Relaxed surfaces of AuNi26Pt5BGe31 (Pm)

Miller indices refer to the conventional cell with roughly a = 10.7 Å, b = 7.0 Å, c = 11.8 Å, beta = 89.7°. A slab's termination, or an adsorbate's site, needn't be the most stable one. Unless it was free, the lattice is the bulk crystal's, which may come from another functional.

A (011) slab with NH3 added as an adsorbate (2 Au, 2 B, 62 Ge, 3 H, 1 N, 52 Ni and 10 Pt atoms), relaxed in r2SCAN with the first 64 atoms held:
132
Lattice="10.754 0 0 0.0538 13.71 0 0 0 25.4118" pbc="T T F"
Ge 8.924 8.611 5.915
Ge 4.274 5.24 6.027
Ge 3.596 8.683 6.004
Ge 9.724 12.234 5.952
Ge 3.517 1.875 6.059
Ge 8.901 1.881 6.053
Ge 9.676 5.245 6.075
Ge 4.282 12.128 6.052
Ni 5.204 3.242 6.94
Ni 7.976 6.626 6.929
Ni 8.005 13.576 6.921
Ni 10.588 3.243 6.971
Ni 2.631 6.634 6.955
Ni 5.203 10.102 6.967
Ni 2.678 13.575 6.961
Ni 5.147 7.27 7.143
Ni 10.562 7.28 7.126
Pt 10.606 10.115 7.102
Pt 7.955 10.753 7.059
Ni 5.143 0.528 7.172
Ni 10.552 0.53 7.152
Ni 2.654 3.901 7.195
Ni 8.028 3.904 7.189
Ni 2.688 10.751 7.177
Ge 6.897 1.9 7.846
Ge 6.268 5.275 7.824
Ge 1.682 8.65 7.793
Ge 6.875 8.626 7.768
Ge 0.989 12.237 7.77
Ge 6.214 12.246 7.85
Ge 1.54 1.9 7.863
Ge 0.914 5.292 7.855
B 9.263 10.322 8.79
Ge 8.95 0.388 8.92
Ge 9.02 6.981 8.932
Ge 3.614 0.276 9.009
Ge 4.226 3.671 8.981
Ge 9.585 3.674 8.996
Ge 3.646 7.064 8.992
Ge 4.212 10.536 9.006
Pt 10.636 8.726 9.614
Ni 7.906 5.062 9.742
Pt 8.094 11.893 9.728
Ni 5.275 1.681 9.776
Ni 10.66 1.73 9.77
Ni 2.564 5.085 9.755
Ni 5.253 8.524 9.752
Ni 2.632 11.995 9.788
Ni 2.62 2.316 10.083
Ni 7.961 2.268 10.106
Ni 5.22 5.621 10.071
Ni 10.625 5.655 10.091
Ni 2.657 9.057 10.118
Pt 7.932 9.096 10.099
Ni 5.259 12.578 10.131
Au 10.753 12.621 10.157
Ge 6.269 3.642 10.927
Ge 0.927 3.675 10.934
Ge 6.854 6.994 10.881
Ge 1.558 7.05 10.914
Ge 6.892 0.29 10.97
Ge 1.075 10.507 11.016
Ge 6.187 10.564 10.979
Ge 1.655 0.433 11.054
Ge 4.206 1.963 11.92
Ge 9.615 1.964 11.931
Ge 9.018 5.303 11.881
Ge 3.637 5.385 11.897
Ge 4.236 8.812 11.937
Ge 3.636 12.298 11.948
Ge 9.708 8.945 11.994
Ge 8.994 12.278 12.083
Ni 5.307 13.705 12.75
Ni 2.56 3.375 12.764
Ni 7.941 3.372 12.752
Ni 5.255 6.817 12.788
Ni 2.639 10.292 12.804
Ni 7.952 10.291 12.833
Ni 10.633 0.034 12.898
Ni 5.19 3.922 13.028
Pt 7.939 7.389 13.045
Ni 7.987 0.548 13.072
Ni 10.614 3.933 13.057
Pt 10.629 6.853 13.103
Ni 2.661 7.384 13.051
Ni 5.218 10.846 13.092
Ni 10.664 10.854 13.102
Ni 2.612 0.559 13.179
Ge 6.309 1.962 13.832
Ge 1.678 5.299 13.818
Ge 6.839 5.295 13.843
Ge 6.263 8.904 13.918
Ge 1.563 12.273 13.871
Ge 6.881 12.283 13.874
Ge 0.926 2.008 13.998
Ge 1.1 8.909 13.956
Ge 4.294 0.36 14.982
Ge 8.987 3.591 14.954
Ge 3.646 3.764 14.959
B 9.442 7.035 15.022
Ge 4.311 7.23 15.017
Ge 9.034 10.777 15.012
Ge 9.601 0.381 15.093
Ge 3.64 10.609 15.052
Pt 10.695 5.295 15.616
Ni 7.782 1.681 15.667
Ni 2.558 1.763 15.713
Ni 5.333 5.166 15.696
Pt 8.109 8.545 15.729
Ni 5.369 12.031 15.699
Ni 0.075 12.115 15.715
Ni 2.59 8.586 15.782
Ni 2.675 12.719 15.822
Ni 5.271 2.366 15.866
Ni 2.646 5.851 15.856
Ni 7.907 12.733 15.903
Pt 7.955 5.798 15.98
Ni 5.348 9.278 15.977
Ni 10.748 2.424 16.154
Au 10.77 9.42 16.284
Ge 0.993 0.322 16.769
Ge 6.917 3.683 16.814
Ge 1.81 3.844 16.846
Ge 0.97 7.17 16.835
Ge 7.017 10.718 16.835
Ge 6.166 0.358 16.868
Ge 6.2 7.26 16.963
Ge 1.893 10.891 17.08
N 9.96 2.632 18.056
H 9.496 3.535 18.128
H 9.253 1.919 18.219
H 10.646 2.571 18.802

A (011) slab with NH3 added as an adsorbate (2 Au, 2 B, 62 Ge, 3 H, 1 N, 52 Ni and 10 Pt atoms), relaxed in r2SCAN with the first 64 atoms held:
132
Lattice="10.754 0 0 0.0538 13.71 0 0 0 25.4118" pbc="T T F"
Ge 1.854 10.867 5.827
Ge 6.186 7.219 5.943
Ge 6.188 0.295 6.061
Ge 0.893 0.354 6.13
Ge 6.95 3.629 6.061
Ge 1.666 3.76 6.06
Ge 0.957 7.125 6.11
Ge 7.02 10.651 6.093
Au 10.772 9.37 6.65
Pt 7.933 5.747 6.923
Ni 5.326 9.226 6.942
Ni 5.288 2.317 7.013
Ni 10.722 2.375 6.993
Ni 2.627 5.771 7.028
Ni 2.62 12.707 7.043
Ni 7.929 12.671 7.017
Ni 7.826 1.634 7.192
Ni 2.517 1.701 7.233
Ni 5.323 5.096 7.183
Ni 2.585 8.529 7.162
Pt 8.107 8.492 7.18
Ni 5.368 11.975 7.204
Ni 0.054 12.068 7.184
Pt 10.667 5.235 7.302
Ge 3.615 10.577 7.85
Ge 4.275 0.304 7.908
Ge 9.61 0.319 7.87
Ge 3.621 3.697 7.894
B 9.418 6.964 7.92
Ge 4.298 7.151 7.898
Ge 9.035 10.712 7.931
Ge 8.939 3.56 7.974
Ge 0.949 1.921 9.029
Ge 6.302 1.897 9.038
Ge 1.079 8.828 8.99
Ge 6.245 8.842 8.992
Ge 1.578 12.221 9.018
Ge 6.893 12.217 9.03
Ge 1.691 5.242 9.082
Ge 6.821 5.24 9.056
Ni 2.62 0.495 9.74
Ni 7.961 0.492 9.793
Ni 5.198 3.854 9.841
Ni 10.643 3.872 9.831
Pt 7.932 7.328 9.813
Ni 5.236 10.802 9.786
Ni 10.703 10.806 9.784
Pt 10.636 6.725 9.902
Ni 2.657 7.326 9.857
Ni 5.253 6.747 10.146
Ni 2.64 10.238 10.119
Ni 7.903 10.222 10.128
Ni 5.329 13.629 10.148
Ni 10.714 13.647 10.101
Ni 2.568 3.318 10.157
Ni 7.902 3.289 10.174
Ge 8.98 12.223 10.831
Ge 9.698 8.888 10.914
Ge 4.232 1.908 10.988
Ge 9.61 1.908 10.988
Ge 3.629 5.316 11.022
Ge 4.245 8.764 10.988
Ge 3.638 12.247 10.964
Ge 8.988 5.216 11.054
Ge 1.639 0.359 11.87
Ge 1.047 10.446 11.912
Ge 6.217 10.504 11.937
Ge 6.891 0.231 11.953
Ge 0.924 3.62 11.979
Ge 6.264 3.587 11.979
Ge 1.511 7.007 11.972
Ge 6.865 6.952 12.03
Ni 7.94 2.198 12.816
Ni 2.635 9.007 12.788
Ni 5.288 12.508 12.818
Au 10.764 12.536 12.832
Ni 2.598 2.245 12.864
Ni 5.243 5.568 12.861
Ni 10.615 5.582 12.86
Pt 7.936 9.027 12.9
Ni 5.294 1.63 13.109
Ni 10.698 1.671 13.101
Ni 2.526 5.04 13.109
Ni 7.878 4.993 13.109
Ni 5.282 8.479 13.132
Ni 2.617 11.944 13.088
Pt 10.651 8.586 13.245
Pt 8.072 11.844 13.174
Ge 3.628 0.218 13.903
Ge 4.22 3.628 13.915
Ge 9.575 3.607 13.892
Ge 3.633 7.02 13.872
Ge 4.212 10.484 13.895
Ge 8.965 0.342 13.989
Ge 8.974 6.887 14.094
B 9.27 10.28 14.112
Ge 0.93 5.225 15.031
Ge 1.554 1.838 15.055
Ge 6.9 1.847 15.06
Ge 6.311 5.246 15.077
Ge 1.7 8.589 15.093
Ge 6.225 12.186 15.089
Ge 6.904 8.57 15.213
Ge 1.031 12.219 15.187
Ni 5.157 0.474 15.738
Ni 2.663 3.842 15.693
Ni 8.048 3.844 15.695
Ni 5.122 7.234 15.682
Pt 10.649 10.084 15.735
Ni 2.699 10.694 15.725
Ni 10.555 0.489 15.762
Ni 10.593 7.223 15.805
Ni 10.599 3.171 15.912
Ni 2.624 6.58 15.928
Ni 5.203 10.042 15.943
Pt 7.988 10.717 15.865
Ni 5.219 3.204 15.953
Ni 2.716 13.544 15.975
Ni 8.016 13.529 15.988
Ni 7.99 6.599 16.214
Ge 4.27 5.197 16.844
Ge 9.783 5.165 16.843
Ge 3.549 1.846 16.859
Ge 8.898 1.838 16.855
Ge 3.598 8.615 16.904
Ge 4.289 12.065 16.876
Ge 9.071 8.673 17.042
Ge 9.744 12.204 16.979
N 7.215 6.453 18.136
H 6.696 5.582 18.23
H 6.557 7.209 18.305
H 7.917 6.483 18.87

A (011) slab (2 Au, 2 B, 62 Ge, 52 Ni and 10 Pt atoms), relaxed in r2SCAN with the first 64 atoms held:
128
Lattice="10.754 0 0 0.0538 13.71 0 0 0 25.4118" pbc="T T F"
Ge 8.924 8.611 5.915
Ge 4.274 5.24 6.027
Ge 3.596 8.683 6.004
Ge 9.724 12.234 5.952
Ge 3.517 1.875 6.059
Ge 8.901 1.881 6.053
Ge 9.676 5.245 6.075
Ge 4.282 12.128 6.052
Ni 5.204 3.242 6.94
Ni 7.976 6.626 6.929
Ni 8.005 13.576 6.921
Ni 10.588 3.243 6.971
Ni 2.631 6.634 6.955
Ni 5.203 10.102 6.967
Ni 2.678 13.575 6.961
Ni 5.147 7.27 7.143
Ni 10.562 7.28 7.126
Pt 10.606 10.115 7.102
Pt 7.955 10.753 7.059
Ni 5.143 0.528 7.172
Ni 10.552 0.53 7.152
Ni 2.654 3.901 7.195
Ni 8.028 3.904 7.189
Ni 2.688 10.751 7.177
Ge 6.897 1.9 7.846
Ge 6.268 5.275 7.824
Ge 1.682 8.65 7.793
Ge 6.875 8.626 7.768
Ge 0.989 12.237 7.77
Ge 6.214 12.246 7.85
Ge 1.54 1.9 7.863
Ge 0.914 5.292 7.855
B 9.263 10.322 8.79
Ge 8.95 0.388 8.92
Ge 9.02 6.981 8.932
Ge 3.614 0.276 9.009
Ge 4.226 3.671 8.981
Ge 9.585 3.674 8.996
Ge 3.646 7.064 8.992
Ge 4.212 10.536 9.006
Pt 10.636 8.726 9.614
Ni 7.906 5.062 9.742
Pt 8.094 11.893 9.728
Ni 5.275 1.681 9.776
Ni 10.66 1.73 9.77
Ni 2.564 5.085 9.755
Ni 5.253 8.524 9.752
Ni 2.632 11.995 9.788
Ni 2.62 2.316 10.083
Ni 7.961 2.268 10.106
Ni 5.22 5.621 10.071
Ni 10.625 5.655 10.091
Ni 2.657 9.057 10.118
Pt 7.932 9.096 10.099
Ni 5.259 12.578 10.131
Au 10.753 12.621 10.157
Ge 6.269 3.642 10.927
Ge 0.927 3.675 10.934
Ge 6.854 6.994 10.881
Ge 1.558 7.05 10.914
Ge 6.892 0.29 10.97
Ge 1.075 10.507 11.016
Ge 6.187 10.564 10.979
Ge 1.655 0.433 11.054
Ge 4.222 1.965 11.921
Ge 9.603 1.963 11.926
Ge 9.02 5.306 11.885
Ge 3.645 5.39 11.899
Ge 4.229 8.819 11.941
Ge 3.642 12.294 11.948
Ge 9.707 8.946 11.994
Ge 8.986 12.272 12.077
Ni 7.931 3.379 12.749
Ni 2.586 3.389 12.752
Ni 5.249 6.829 12.793
Ni 2.633 10.297 12.816
Ni 7.947 10.289 12.834
Ni 5.313 13.705 12.764
Ni 10.631 0.018 12.866
Ni 5.19 3.917 13.044
Pt 7.936 7.39 13.049
Ni 7.982 0.548 13.075
Ni 10.619 3.925 13.06
Pt 10.629 6.857 13.108
Ni 2.653 7.39 13.054
Ni 5.213 10.849 13.099
Ni 10.664 10.858 13.099
Ni 2.646 0.54 13.16
Ge 1.676 5.299 13.829
Ge 0.967 1.983 13.878
Ge 6.323 1.964 13.856
Ge 6.822 5.304 13.851
Ge 6.255 8.904 13.921
Ge 1.558 12.277 13.889
Ge 6.88 12.281 13.875
Ge 1.091 8.914 13.963
Ge 8.944 3.632 14.948
Ge 4.278 0.374 15.001
Ge 3.626 3.77 15.007
B 9.429 7.043 15.016
Ge 4.29 7.227 15.026
Ge 9.039 10.784 15.004
Ge 9.601 0.394 15.059
Ge 3.616 10.645 15.073
Pt 10.676 5.294 15.63
Ni 7.819 1.707 15.716
Ni 2.525 1.771 15.674
Ni 5.326 5.169 15.721
Pt 8.105 8.56 15.726
Ni 5.366 12.046 15.703
Ni 0.052 12.142 15.733
Ni 2.584 8.604 15.785
Ni 5.293 2.389 15.878
Ni 10.733 2.45 15.912
Ni 2.625 5.839 15.881
Ni 7.918 12.742 15.892
Ni 2.616 12.777 15.857
Pt 7.937 5.817 15.983
Ni 5.331 9.299 15.97
Au 10.768 9.441 16.299
Ge 0.899 0.43 16.784
Ge 0.956 7.187 16.821
Ge 7.016 10.727 16.826
Ge 6.181 0.37 16.853
Ge 6.947 3.699 16.854
Ge 1.68 3.822 16.86
Ge 6.184 7.284 16.963
Ge 1.856 10.948 17.097
